Relaxed point defects in CdSb2O6 (P321)

Each is one defect in a periodic cell, named by the atoms that it adds and removes. Nearby atoms may have rearranged, and its site needn't be the most stable one. Unless it was free, the lattice is the bulk crystal's, which may come from another functional.

O in place of one Sb atom (Cd9O55Sb17, charge -4, atomic moments summing to 0.9 μB), loosely relaxed in r2SCAN:
81
Lattice="8.922 0 -4.8653 -4.461 7.7267 -4.8653 4.461 7.7267 4.8653" pbc="T T T"
O -0.286 6.814 -6.254
O 1.532 9.506 -6.301
O 7.572 3.925 -6.204
O 4.38 4.229 -6.19
O 6.016 12.407 -6.152
O 5.6 6.745 -5.993
O 2.915 6.941 -5.966
O 4.411 9.374 -5.99
O 7.855 9.484 -6.024
Cd 6.251 10.485 -4.993
Cd 6.167 4.982 -4.882
Sb 4.447 7.698 -4.883
Sb -4.418 7.793 -4.82
Cd 1.08 7.753 -4.715
O -0.237 9.239 -4.005
O 7.449 0.833 -3.721
O 5.844 8.519 -3.669
O 3.09 8.592 -3.718
O -3.255 8.705 -3.686
O 8.877 13.832 -3.733
O -1.329 5.742 -3.598
O 4.365 6.147 -3.592
O -1.313 7.122 -3.625
O 6.061 3.172 -3.53
O 8.867 3.534 -3.492
O 3.241 3.668 -3.53
O 4.509 11.192 -3.476
O 7.644 11.432 -3.462
O 7.407 6.053 -3.354
O 8.579 8.637 -3.415
O 1.673 11.063 -3.376
O 6.006 13.687 -3.446
O 1.453 5.933 -3.342
Sb 7.613 2.351 -2.467
Sb 4.502 2.557 -2.483
Sb 3.159 10.114 -2.467
Sb -0.014 10.315 -2.48
Sb 8.916 5.192 -2.387
Sb 3.094 5.338 -2.383
Sb 7.113 7.743 -2.386
Sb 8.875 10.306 -2.428
Sb 4.523 12.885 -2.405
Sb 7.627 13.164 -2.364
Sb 0.015 5.064 -2.201
O 2.982 1.689 -1.529
O 1.596 9.493 -1.472
O 4.42 4.227 -1.374
O 7.42 9.423 -1.351
O 10.363 9.459 -1.405
O -0.034 12.098 -1.413
O -0.052 1.572 -1.256
O 7.675 4.056 -1.348
O 1.669 4.406 -1.332
O 8.536 6.798 -1.279
O 3.319 11.78 -1.305
O 6.074 12.347 -1.317
O 4.461 9.322 -1.17
O 1.419 14.669 -1.183
O 3.021 6.854 -1.105
O 5.815 6.925 -1.134
O 12.017 6.966 -1.129
O -0.374 6.405 -0.986
Cd 0.938 7.832 -0.164
Cd 1.593 12.547 -0.072
Cd 6.106 4.879 -0.019
Sb 4.399 7.727 0.001
Cd 10.103 7.685 -0.007
Cd 1.841 2.709 0.108
Cd 6.069 10.607 0.055
O 5.858 8.491 1.126
O 2.996 8.555 1.103
O 4.435 6.165 1.189
O 8.614 8.651 1.306
O 3.15 3.815 1.431
O 7.519 6.033 1.382
O 1.528 10.822 1.35
O 1.47 6.086 1.48
O 4.401 11.145 1.454
Sb 7.17 7.712 2.405
Sb 3.061 10.021 2.419
Sb 3.093 5.455 2.48

Cd in place of one O atom (Cd10O53Sb18, charge +2), loosely relaxed in r2SCAN:
81
Lattice="8.922 0 -4.8653 -4.461 7.7267 -4.8653 4.461 7.7267 4.8653" pbc="T T T"
O 4.412 4.249 -6.269
O 7.415 9.429 -6.295
O -0.378 6.797 -6.196
O 1.484 9.486 -6.23
O 3.014 6.932 -6.009
O 5.82 6.901 -6.027
O 4.427 9.28 -5.997
Cd 6.441 12.717 -5.216
Cd 6.164 4.84 -4.837
Cd 1.104 7.734 -4.838
Sb 4.414 7.655 -4.838
Cd 6.112 10.183 -4.682
O 8.793 13.801 -3.755
O 7.505 0.789 -3.721
O 4.407 6.04 -3.733
O -3.1 8.479 -3.717
O 3.058 8.541 -3.691
O 5.83 8.342 -3.629
O 8.556 8.692 -3.602
O 6.026 3.07 -3.502
O 3.185 3.662 -3.467
O -1.476 6.041 -3.487
O 1.484 5.958 -3.473
O -0.382 8.666 -3.513
O 1.538 10.871 -3.521
O 4.408 11.217 -3.491
O 7.586 11.445 -3.524
O 8.905 3.377 -3.444
O 7.589 5.99 -3.45
O 5.951 13.764 -3.408
Sb 3.069 10.092 -2.468
Sb -0.038 10.291 -2.478
Sb 8.927 10.308 -2.514
Sb 7.556 2.297 -2.42
Sb 4.444 2.587 -2.396
Sb 8.991 5.078 -2.377
Sb -0.022 5.155 -2.429
Sb 3.085 5.373 -2.422
Sb -1.803 7.704 -2.441
Sb 7.254 7.679 -2.428
Sb 4.412 12.897 -2.37
Sb 7.571 13.129 -2.326
O 10.427 9.505 -1.487
O 2.992 1.664 -1.357
O -1.266 4.024 -1.393
O 7.669 3.997 -1.361
O 4.392 4.286 -1.36
O -0.366 6.791 -1.363
O 8.701 6.806 -1.353
O 7.521 9.405 -1.431
O 1.462 9.521 -1.409
O 3.148 11.783 -1.376
O -0.173 12.043 -1.429
O 1.549 4.642 -1.34
O 6.012 12.355 -1.34
O -0.063 1.567 -1.204
O 11.971 6.807 -1.228
O 3.103 6.909 -1.162
O 5.924 6.946 -1.196
O 4.457 9.411 -1.228
O 1.332 14.636 -1.219
Cd 1.591 2.836 -0.058
Cd 6.188 4.863 -0.069
Cd 1.165 7.718 -0.053
Sb 4.52 7.809 -0.116
Sb 13.357 7.717 -0.018
Cd 10.017 7.983 0.031
Cd 6.164 10.597 -0.003
Cd 1.63 12.619 -0.021
O 4.655 6.177 1.023
O 3.108 8.502 1.117
O 5.87 8.563 1.123
O 3.198 3.685 1.283
O 1.563 10.835 1.277
O 4.406 11.193 1.344
O 1.562 5.927 1.357
O 7.497 6.073 1.372
O 8.55 8.702 1.391
Sb 3.302 5.48 2.115
Sb 7.129 7.742 2.425
Sb 3.119 10.067 2.354

Cd in place of one O atom (Cd10O53Sb18, charge +4), loosely relaxed in r2SCAN:
81
Lattice="8.922 0 -4.8653 -4.461 7.7267 -4.8653 4.461 7.7267 4.8653" pbc="T T T"
O 4.348 4.298 -6.31
O 7.656 4.184 -6.18
O 7.532 9.317 -6.226
O 1.512 9.461 -6.183
O 3.055 6.86 -6.065
O 5.934 6.926 -6.073
O 6.044 12.427 -6.07
O 4.498 9.267 -6.05
Cd 5.872 4.593 -4.863
Cd 1.138 7.664 -4.861
Sb 4.398 7.658 -4.926
Cd 6.103 10.556 -4.909
Cd 7.611 6.945 -4.648
O 5.928 8.446 -3.826
O 7.558 0.788 -3.669
O 4.564 6.126 -3.66
O 3.101 8.487 -3.7
O -3.094 8.573 -3.744
O 8.91 13.834 -3.734
O -0.326 8.761 -3.592
O 8.832 3.406 -3.492
O 3.305 3.704 -3.465
O 1.586 5.913 -3.495
O -1.375 6.068 -3.522
O 1.608 10.813 -3.459
O 4.428 11.127 -3.491
O 7.64 11.331 -3.528
O 5.918 13.67 -3.533
O 6.064 3.086 -3.395
O 8.492 8.567 -3.234
O 7.541 6.234 -2.658
Sb -1.743 7.784 -2.625
Sb 7.532 13.101 -2.523
Sb 7.566 2.255 -2.376
Sb 4.462 2.548 -2.353
Sb 8.99 4.951 -2.355
Sb 0.061 5.173 -2.442
Sb 3.168 5.395 -2.371
Sb 3.159 10.017 -2.444
Sb 0.03 10.31 -2.41
Sb 8.925 10.328 -2.437
Sb 4.453 12.836 -2.43
Sb 6.739 8.102 -2.117
O -0.146 6.924 -1.509
O 1.554 9.474 -1.371
O 6.051 12.324 -1.411
O 3.026 1.642 -1.343
O 4.413 4.258 -1.297
O 1.598 4.662 -1.319
O 4.705 9.172 -1.295
O 10.397 9.572 -1.306
O 3.283 11.677 -1.319
O -0.054 11.982 -1.313
O 4.114 14.451 -1.343
O 7.757 3.947 -1.244
O 11.941 6.967 -1.158
O 1.389 14.646 -1.157
O -0.04 1.656 -1.116
O 3.161 6.922 -1.093
O 7.544 9.535 -1.139
O 5.946 6.894 -0.879
Cd 1.698 2.88 -0.025
Cd 1.706 12.575 -0.014
Cd 6.118 4.779 0.059
Cd 1.353 7.83 0.074
Cd 10.15 7.831 0.127
Cd 6.102 10.745 0.129
Sb 4.484 7.73 0.164
O 3.104 8.634 1.201
O 4.436 6.107 1.258
O 5.878 8.575 1.252
O 7.503 6.038 1.354
O 8.61 8.656 1.398
O 1.581 10.814 1.376
O 4.377 11.201 1.431
O 3.133 3.68 1.483
O 1.416 5.994 1.504
Sb 3.132 5.394 2.519
Sb 7.181 7.699 2.461
Sb 3.102 10.135 2.52
Sb 4.456 7.726 4.843

Cd in place of one O atom (Cd10O53Sb18, charge +3, atomic moments summing to 0.7 μB), loosely relaxed in r2SCAN:
81
Lattice="8.922 0 -4.8653 -4.461 7.7267 -4.8653 4.461 7.7267 4.8653" pbc="T T T"
O 4.39 4.236 -6.261
O 7.39 9.455 -6.28
O -0.38 6.795 -6.204
O 1.509 9.502 -6.206
O 2.997 6.937 -6.008
O 5.791 6.888 -6.034
O 4.438 9.26 -6.005
Cd 6.664 12.707 -5.177
Cd 6.108 4.813 -4.877
Sb 4.399 7.647 -4.828
Cd 1.082 7.731 -4.825
Cd 6.051 10.203 -4.675
O 8.734 13.77 -3.799
O 7.5 0.788 -3.734
O 4.397 6.039 -3.722
O -3.111 8.472 -3.706
O 3.043 8.549 -3.694
O 5.817 8.355 -3.636
O 8.563 8.672 -3.59
O 6.065 3.111 -3.454
O 8.924 3.372 -3.461
O 3.199 3.661 -3.451
O -1.482 6.048 -3.464
O 1.482 5.955 -3.458
O 7.51 6.014 -3.502
O -0.399 8.669 -3.495
O 1.519 10.888 -3.515
O 4.387 11.222 -3.507
O 7.57 11.41 -3.494
O 5.942 13.743 -3.433
Sb 8.903 5.103 -2.501
Sb 3.055 10.099 -2.471
Sb -0.051 10.294 -2.473
Sb 8.932 10.293 -2.505
Sb 7.575 2.272 -2.415
Sb 4.464 2.589 -2.384
Sb -0.025 5.159 -2.413
Sb 3.082 5.37 -2.404
Sb -1.815 7.708 -2.416
Sb 7.231 7.697 -2.437
Sb 4.402 12.899 -2.387
Sb 7.555 13.125 -2.306
O 10.431 9.502 -1.47
O -1.262 4.02 -1.378
O 8.709 6.745 -1.394
O 7.536 9.382 -1.409
O 1.451 9.542 -1.401
O 3.14 11.789 -1.388
O -0.2 12.06 -1.42
O 3.017 1.655 -1.349
O 7.791 3.994 -1.328
O 4.4 4.287 -1.341
O 1.547 4.649 -1.316
O -0.371 6.798 -1.34
O 11.96 6.818 -1.276
O 5.995 12.352 -1.346
O -0.055 1.562 -1.209
O 5.932 6.946 -1.201
O 4.457 9.424 -1.24
O 1.329 14.631 -1.227
O 3.104 6.909 -1.141
Cd 1.618 2.816 -0.075
Cd 6.224 4.853 -0.093
Cd 1.178 7.743 -0.067
Sb 4.532 7.83 -0.126
Cd 10 7.943 0.017
Cd 6.168 10.616 0.012
Cd 1.658 12.625 -0.007
O 4.697 6.186 0.997
O 3.112 8.493 1.121
O 5.88 8.58 1.117
O 3.188 3.699 1.29
O 1.559 10.834 1.286
O 1.549 5.893 1.391
O 7.501 6.088 1.352
O 8.576 8.709 1.396
O 4.4 11.2 1.352
Sb 3.342 5.504 2.072
Sb 7.136 7.748 2.417
Sb 3.121 10.068 2.36
Sb 4.439 7.719 4.841

Cd in place of one Sb atom (Cd10O54Sb17, charge -3), relaxed in r2SCAN:
81
Lattice="8.922 0 -4.8653 -4.461 7.7267 -4.8653 4.461 7.7267 4.8653" pbc="T T T"
O 7.617 3.993 -6.269
O 1.519 9.49 -6.263
O 4.382 4.24 -6.23
O 6.04 12.368 -6.194
O 7.706 9.562 -6.05
O 2.969 6.912 -5.987
O 4.436 9.305 -6.02
O 5.677 6.755 -5.899
Cd 6.153 4.875 -4.876
Cd 6.156 10.541 -4.907
Cd 1.078 7.708 -4.772
Sb 4.427 7.672 -4.832
O -3.223 8.707 -3.823
O 7.461 0.828 -3.727
O -1.265 5.916 -3.666
O 5.839 8.508 -3.665
O 3.074 8.565 -3.699
O 8.896 13.881 -3.703
O 4.41 6.109 -3.596
O -0.265 8.882 -3.633
O 6.059 3.137 -3.498
O 8.851 3.491 -3.486
O 3.251 3.643 -3.525
O 1.538 5.901 -3.474
O 8.593 8.632 -3.464
O 1.64 10.941 -3.456
O 4.461 11.18 -3.495
O 7.662 11.433 -3.498
O 5.987 13.679 -3.485
O 7.457 6.036 -3.418
Sb 4.489 2.549 -2.456
Sb 8.892 10.3 -2.46
Sb 7.598 2.324 -2.44
Sb -0.031 5.14 -2.435
Sb 8.93 5.163 -2.402
Sb 3.087 5.33 -2.403
Cd -1.858 7.738 -2.417
Sb 7.142 7.723 -2.42
Sb 3.139 10.091 -2.448
Sb 0.023 10.317 -2.424
Sb 4.496 12.883 -2.432
Sb 7.6 13.144 -2.407
O 3.023 1.664 -1.441
O 4.399 4.223 -1.361
O 1.588 4.485 -1.407
O 7.451 9.407 -1.383
O 1.585 9.525 -1.388
O 10.386 9.488 -1.415
O 3.282 11.779 -1.355
O 0.032 12.104 -1.417
O 6.059 12.332 -1.367
O 4.171 14.539 -1.421
O -0.07 1.586 -1.263
O 7.689 4.037 -1.341
O 8.573 6.784 -1.322
O -0.279 6.574 -1.217
O 11.99 6.925 -1.157
O 4.468 9.318 -1.181
O 1.403 14.68 -1.199
O 3.062 6.855 -1.131
O 5.855 6.922 -1.146
Cd 1.082 7.742 -0.085
Sb -0.004 0.052 -0.021
Cd 1.712 2.841 0.019
Cd 6.105 4.864 -0.014
Sb 4.435 7.723 -0.01
Cd 10.085 7.718 -0.017
Cd 6.107 10.601 0.017
Cd 1.701 12.631 0.012
O 3.029 8.533 1.113
O 5.872 8.499 1.125
O 4.451 6.143 1.167
O 8.602 8.659 1.319
O 1.534 10.812 1.317
O 3.209 3.739 1.389
O 1.5 5.994 1.426
O 7.5 6.037 1.363
O 4.425 11.105 1.387
Sb 7.166 7.717 2.407
Sb 3.076 10.057 2.384
Sb 3.124 5.404 2.451

Cd in place of one Sb atom (Cd10O54Sb17, charge -2, atomic moments summing to 0.9 μB), loosely relaxed in r2SCAN:
81
Lattice="8.922 0 -4.8653 -4.461 7.7267 -4.8653 4.461 7.7267 4.8653" pbc="T T T"
O 7.626 4.008 -6.266
O -0.298 6.807 -6.268
O 1.513 9.49 -6.258
O 4.382 4.246 -6.237
O 6.042 12.362 -6.203
O 7.675 9.534 -6.084
O 2.991 6.906 -5.993
O 4.444 9.305 -6.026
O 5.71 6.769 -5.918
Cd 6.136 4.866 -4.871
Cd 6.138 10.552 -4.899
Cd 1.104 7.711 -4.796
Sb 4.438 7.68 -4.842
O -3.198 8.684 -3.808
O 7.472 0.827 -3.725
O 5.848 8.512 -3.68
O 3.074 8.563 -3.706
O 8.9 13.875 -3.703
O -1.279 5.939 -3.634
O 4.419 6.112 -3.615
O -0.274 8.844 -3.601
O 6.054 3.132 -3.493
O 8.851 3.482 -3.487
O 3.236 3.651 -3.514
O 1.532 5.914 -3.468
O 8.595 8.638 -3.478
O 1.626 10.916 -3.472
O 4.445 11.182 -3.492
O 7.662 11.423 -3.508
O 5.978 13.677 -3.485
O 7.464 6.037 -3.436
Sb 4.481 2.553 -2.453
Sb 8.898 10.302 -2.461
Sb 7.593 2.325 -2.438
Sb -0.01 5.121 -2.434
Sb 8.926 5.156 -2.405
Sb 3.098 5.343 -2.406
Cd -1.834 7.736 -2.419
Sb 7.145 7.721 -2.426
Sb 3.138 10.084 -2.445
Sb 0.028 10.335 -2.424
Sb 4.486 12.882 -2.428
Sb 7.592 13.136 -2.418
O 3.024 1.665 -1.423
O 4.397 4.231 -1.36
O 1.586 4.519 -1.385
O 7.458 9.404 -1.391
O 1.567 9.519 -1.392
O 10.39 9.493 -1.411
O 3.258 11.78 -1.356
O 0.009 12.085 -1.402
O 6.053 12.332 -1.367
O 7.688 4.035 -1.341
O 8.575 6.782 -1.332
O -0.059 1.594 -1.245
O -0.284 6.61 -1.25
O 5.855 6.925 -1.151
O 11.989 6.924 -1.159
O 4.464 9.321 -1.179
O 1.404 14.673 -1.186
O 3.063 6.866 -1.133
Cd 1.107 7.742 -0.061
Sb -0.005 0.044 -0.016
Cd 1.699 2.842 0.018
Cd 6.111 4.869 -0.015
Sb 4.443 7.724 -0.007
Cd 10.08 7.72 -0.014
Cd 6.116 10.592 0.007
Cd 1.689 12.628 0.012
O 3.04 8.537 1.122
O 5.869 8.503 1.135
O 4.45 6.138 1.168
O 8.598 8.661 1.328
O 1.544 10.819 1.321
O 3.209 3.727 1.388
O 1.495 5.986 1.414
O 7.494 6.04 1.372
O 4.42 11.118 1.378
Sb 3.117 5.406 2.445
Sb 7.165 7.719 2.415
Sb 3.079 10.057 2.394

Sb in place of one O atom (Cd9O53Sb19, charge +1), loosely relaxed in r2SCAN:
81
Lattice="8.922 0 -4.8653 -4.461 7.7267 -4.8653 4.461 7.7267 4.8653" pbc="T T T"
O 4.415 4.355 -6.269
O 1.498 9.548 -6.333
O -0.331 6.796 -6.196
O 7.461 9.366 -6.214
O 6.063 12.34 -6.183
O 5.81 6.943 -6.041
O 4.406 9.37 -6.044
O 3.067 6.881 -5.934
Cd 6.193 4.887 -5.192
Sb 8.908 0.031 -4.856
Cd 1.147 7.803 -4.882
Sb 4.461 7.784 -4.873
Cd 6.123 10.646 -4.84
O 5.852 8.678 -3.888
O 7.468 0.935 -3.769
O -3.096 8.55 -3.669
O 3.066 8.491 -3.689
O 8.887 13.917 -3.66
O 7.484 5.801 -3.568
O 4.521 6.111 -3.55
O 1.537 10.621 -3.567
O 3.171 3.72 -3.5
O 1.41 5.946 -3.537
O -0.348 8.612 -3.475
O 8.601 8.75 -3.492
O 4.329 11.249 -3.544
O 7.71 11.465 -3.519
O 5.958 13.739 -3.465
O 8.917 3.432 -3.443
O -1.536 6.032 -3.448
O 5.991 3.533 -3.312
Sb -0.072 5.136 -2.46
Sb 9.047 5.164 -2.467
Sb 9.013 10.401 -2.471
Sb 7.597 2.356 -2.438
Sb 4.397 2.592 -2.44
Sb 2.932 5.398 -2.422
Sb -1.796 7.724 -2.425
Sb 7.115 8.042 -2.364
Sb 3.121 10.051 -2.435
Sb -0.017 10.225 -2.387
Sb 4.465 12.909 -2.429
Sb 7.553 13.153 -2.434
Sb 6.042 5.4 -2.124
O 3.106 11.841 -1.469
O -1.168 3.944 -1.37
O 7.656 4.112 -1.362
O 1.484 4.571 -1.384
O 8.63 6.757 -1.441
O 1.516 9.491 -1.353
O 10.477 9.54 -1.399
O 6.03 12.344 -1.385
O 3.082 1.688 -1.293
O 4.286 4.267 -1.326
O -0.387 6.74 -1.339
O 7.641 9.627 -1.292
O -0.028 11.927 -1.333
O 0.043 1.593 -1.187
O 2.983 6.88 -1.191
O 4.494 9.379 -1.249
O 11.979 6.911 -1.107
O 1.416 14.668 -1.105
Cd 10.03 7.728 -0.055
Cd 1.678 2.868 0.029
Cd 1.15 7.716 0.004
Sb 4.565 7.675 -0.019
Cd 6.085 10.609 0.001
Cd 1.639 12.613 -0.005
Cd 6.034 4.849 0.623
O 3.122 8.522 1.089
O 7.559 6.178 1.343
O 5.912 8.616 1.283
O 1.653 10.866 1.336
O 4.369 11.2 1.305
O 3.232 3.643 1.417
O 1.589 5.924 1.361
O 4.448 6.132 1.363
O 8.632 8.712 1.378
Sb 3.176 9.997 2.374
Sb 3.145 5.354 2.526
Sb 7.162 7.772 2.499

Sb in place of one O atom (Cd9O53Sb19, charge +3), loosely relaxed in r2SCAN:
81
Lattice="8.922 0 -4.8653 -4.461 7.7267 -4.8653 4.461 7.7267 4.8653" pbc="T T T"
O 4.391 4.209 -6.209
O 7.413 9.433 -6.224
O 1.487 9.55 -6.171
O 5.749 6.89 -6.07
O 2.988 6.953 -5.968
O 4.401 9.271 -6.007
Sb 7.259 12.76 -5.135
Cd 6.086 4.792 -4.913
Sb 8.909 0.078 -4.823
Sb 4.421 7.683 -4.812
Cd 1.067 7.761 -4.816
Cd 5.921 10.383 -4.847
O 8.659 13.667 -3.811
O 4.408 6.067 -3.728
O -3.085 8.477 -3.655
O 5.832 8.491 -3.702
O 3.048 8.551 -3.686
O 7.523 0.801 -3.62
O 7.313 6.085 -3.563
O 8.574 8.7 -3.596
O 8.891 3.358 -3.471
O 3.227 3.669 -3.506
O 1.474 5.971 -3.47
O -1.469 6.065 -3.451
O 1.533 10.893 -3.468
O 4.365 11.221 -3.515
O 6.025 13.644 -3.454
O 6.057 3.124 -3.444
O -0.36 8.658 -3.429
O 7.568 11.412 -3.429
Sb 8.743 5.159 -2.697
Sb 7.196 7.769 -2.482
Sb 3.075 10.089 -2.458
Sb 8.962 10.283 -2.489
Sb 7.55 2.301 -2.384
Sb 4.446 2.59 -2.393
Sb -0.015 5.147 -2.42
Sb 3.085 5.372 -2.441
Sb -1.783 7.712 -2.372
Sb -0.021 10.298 -2.403
Sb 4.414 12.889 -2.418
Sb 7.527 13.095 -2.165
O 8.743 6.748 -1.541
O 3.013 1.647 -1.351
O -1.254 4.017 -1.38
O 7.834 4.059 -1.353
O 4.385 4.288 -1.363
O 1.575 4.568 -1.406
O 7.557 9.394 -1.394
O 1.502 9.514 -1.385
O 10.447 9.503 -1.442
O 3.201 11.772 -1.383
O 4.095 14.507 -1.353
O -0.384 6.756 -1.312
O 5.957 12.342 -1.285
O -0.031 1.603 -1.181
O 3.085 6.89 -1.154
O 5.953 6.976 -1.241
O 4.466 9.4 -1.222
O -0.033 11.914 -1.182
O 1.306 14.654 -1.177
O 11.859 6.959 -0.884
Cd 1.641 2.828 -0.057
Cd 6.226 4.819 -0.095
Cd 1.157 7.775 -0.089
Sb 4.541 7.79 -0.134
Cd 9.979 7.911 0.033
Cd 6.154 10.571 0.041
Cd 1.79 12.635 -0.008
O 4.685 6.109 0.864
O 1.241 5.748 0.983
O 5.865 8.551 1.138
O 3.12 8.431 1.166
O 3.22 3.602 1.308
O 7.512 6.09 1.34
O 1.58 10.836 1.307
O 4.38 11.191 1.334
O 8.574 8.693 1.404
Sb 3.104 5.529 1.797
Sb 7.122 7.733 2.434
Sb 3.134 10.051 2.371

Sb in place of one O atom (Cd9O53Sb19, charge +5), loosely relaxed in r2SCAN:
81
Lattice="8.922 0 -4.8653 -4.461 7.7267 -4.8653 4.461 7.7267 4.8653" pbc="T T T"
O 4.392 4.186 -6.218
O 1.51 9.501 -6.211
O 7.394 9.47 -6.246
O 5.732 6.859 -6.067
O 4.402 9.206 -6.068
O 2.967 6.963 -5.971
Sb 7.101 12.71 -5.003
Cd 6.11 4.803 -4.895
Cd 5.86 10.309 -4.85
Sb 4.405 7.656 -4.801
Cd 1.057 7.752 -4.806
O 8.575 13.676 -3.894
O 7.489 0.762 -3.778
O 4.402 6.051 -3.71
O 5.842 8.444 -3.707
O -3.131 8.457 -3.668
O 3.042 8.559 -3.69
O 7.431 6.063 -3.558
O 8.587 8.66 -3.583
O 6.069 3.119 -3.455
O 8.92 3.383 -3.48
O -0.426 8.663 -3.48
O 1.5 10.895 -3.497
O 4.357 11.227 -3.514
O 7.56 11.422 -3.464
O 6.036 13.652 -3.485
O 3.205 3.675 -3.442
O 1.487 5.978 -3.439
O -1.474 6.071 -3.441
Sb 8.782 5.123 -2.581
Sb 7.195 7.74 -2.468
Sb 3.049 10.094 -2.463
Sb -0.041 10.261 -2.456
Sb 8.965 10.254 -2.497
Sb 7.557 2.254 -2.442
Sb 4.465 2.599 -2.375
Sb -0.014 5.17 -2.402
Sb 3.086 5.377 -2.391
Sb -1.819 7.708 -2.371
Sb 4.379 12.888 -2.413
Sb 7.54 13.098 -2.116
O 10.465 9.486 -1.476
O -1.254 4.017 -1.383
O 8.681 6.713 -1.434
O 7.545 9.393 -1.41
O 1.454 9.543 -1.378
O 3.141 11.785 -1.403
O -0.181 12.116 -1.402
O 4.108 14.515 -1.373
O 3.025 1.646 -1.342
O 7.843 3.979 -1.327
O 4.399 4.289 -1.318
O 1.552 4.662 -1.299
O -0.387 6.792 -1.305
O 5.944 12.343 -1.315
O -0.028 1.574 -1.242
O 11.955 6.719 -1.241
O 5.92 6.962 -1.23
O 4.459 9.431 -1.24
O 1.341 14.63 -1.206
O 3.103 6.888 -1.089
Cd 1.632 2.827 -0.091
Cd 6.246 4.847 -0.112
Cd 1.181 7.734 -0.066
Sb 4.539 7.844 -0.131
Sb 0.014 0.055 -0.046
Cd 9.944 7.94 -0.017
Cd 6.174 10.598 0.048
Cd 1.782 12.653 0.004
O 4.744 6.196 1.013
O 3.12 8.469 1.147
O 5.885 8.579 1.118
O 3.173 3.675 1.336
O 7.518 6.103 1.32
O 1.548 10.859 1.286
O 4.391 11.225 1.33
O 8.583 8.72 1.395
O 1.509 5.848 1.454
Sb 3.333 5.494 1.976
Sb 3.133 10.084 2.339
Sb 7.149 7.755 2.407

Sb in place of one O atom (Cd9O53Sb19, charge +7), loosely relaxed in r2SCAN:
81
Lattice="8.922 0 -4.8653 -4.461 7.7267 -4.8653 4.461 7.7267 4.8653" pbc="T T T"
O 4.438 4.249 -6.312
O 7.46 9.391 -6.265
O 1.518 9.588 -6.205
O -0.388 6.888 -6.117
O 5.827 6.944 -6.057
O 3.009 6.966 -6.141
O 4.457 9.41 -5.992
Cd 6.064 4.832 -4.966
Sb 4.412 7.697 -4.929
Cd 1.151 7.843 -4.778
Cd 6.277 10.39 -4.816
O 3.064 8.576 -3.753
O 7.562 0.744 -3.713
O 4.451 6.139 -3.747
O -3.064 8.522 -3.741
O 5.746 8.57 -3.723
O 8.892 13.837 -3.74
O 3.309 3.702 -3.601
O 6.161 3.162 -3.451
O -1.439 6.047 -3.51
O 1.475 5.961 -3.54
O 7.365 6.161 -3.492
O 8.584 8.57 -3.468
O -0.381 8.723 -3.524
O 4.431 11.384 -3.484
O 7.629 11.407 -3.51
O 5.713 13.619 -3.514
O 8.916 3.377 -3.436
O 1.603 10.873 -3.435
Sb 8.829 5.187 -2.84
Sb 4.485 2.598 -2.492
Sb 3.079 5.409 -2.512
Sb -1.772 7.705 -2.464
Sb 7.006 7.876 -2.48
Sb 8.962 10.28 -2.489
Sb 7.582 2.19 -2.446
Sb -0.002 5.161 -2.43
Sb 3.067 9.983 -2.407
Sb -0.024 10.286 -2.412
Sb 7.66 13.109 -2.434
Sb 4.476 12.874 -1.862
O 3.047 1.724 -1.407
O -1.224 4.031 -1.369
O 4.318 4.264 -1.449
O 1.591 4.655 -1.376
O -0.345 6.789 -1.351
O 7.541 9.392 -1.358
O 1.479 9.474 -1.382
O 10.466 9.564 -1.431
O 7.899 4.211 -1.262
O 4.556 9.35 -1.281
O -0.118 11.977 -1.304
O 6.184 12.346 -1.272
O 1.371 14.587 -1.26
O -0.003 1.567 -1.203
O 8.989 6.485 -1.249
O 3.145 6.916 -1.194
O 3.182 11.651 -1.232
O 11.951 6.802 -1.121
O 6.031 6.907 -1.11
Cd 1.72 2.864 -0.064
Cd 1.2 7.722 -0.054
Sb 4.506 7.773 -0.073
Cd 5.759 4.664 -0.03
Cd 10.184 8.05 0.006
Cd 6.194 10.544 0.09
Cd 1.592 12.567 0.1
Sb 8.728 5.23 0.18
O 4.609 6.172 1.105
O 3.119 8.497 1.125
O 5.898 8.531 1.124
O 1.582 10.743 1.271
O 4.423 11.199 1.336
O 3.218 3.75 1.403
O 8.621 8.616 1.384
O 1.606 5.864 1.491
O 7.487 5.922 1.467
Sb 3.381 5.485 2.368
Sb 3.159 10.071 2.369
Sb 7.118 7.819 2.465
Sb 4.505 7.717 4.823
